Relaxed structures from a DFT study of the gas-phase oxidative addition IrCp + Si2H6 → Ir(SiH3)2Cp

They can include metastable forms and fragments. Learned potentials proposed many of the starting structures.

A free molecule (5 C, 11 H, 1 Ir and 2 Si atoms, singlet), relaxed in ωB97X-D3(BJ):
19
pbc="F F F"
Ir 0.201 -0.176 0.426
C 0.053 1.226 -1.09
H -0.56 1.069 -1.978
C -0.361 1.949 0.108
H -1.362 2.329 0.31
C 0.742 1.982 0.975
H 0.753 2.392 1.984
C 1.878 1.377 0.298
H 2.873 1.257 0.727
C 1.485 0.981 -0.991
H 2.108 0.511 -1.749
Si -1.985 -0.912 0.873
H -2.698 0.004 1.822
H -2.825 -0.932 -0.362
H -2.088 -2.276 1.475
Si 0.376 -2.292 -0.558
H 1.242 -2.312 -1.779
H -0.88 -2.999 -0.943
H 1.047 -3.177 0.453
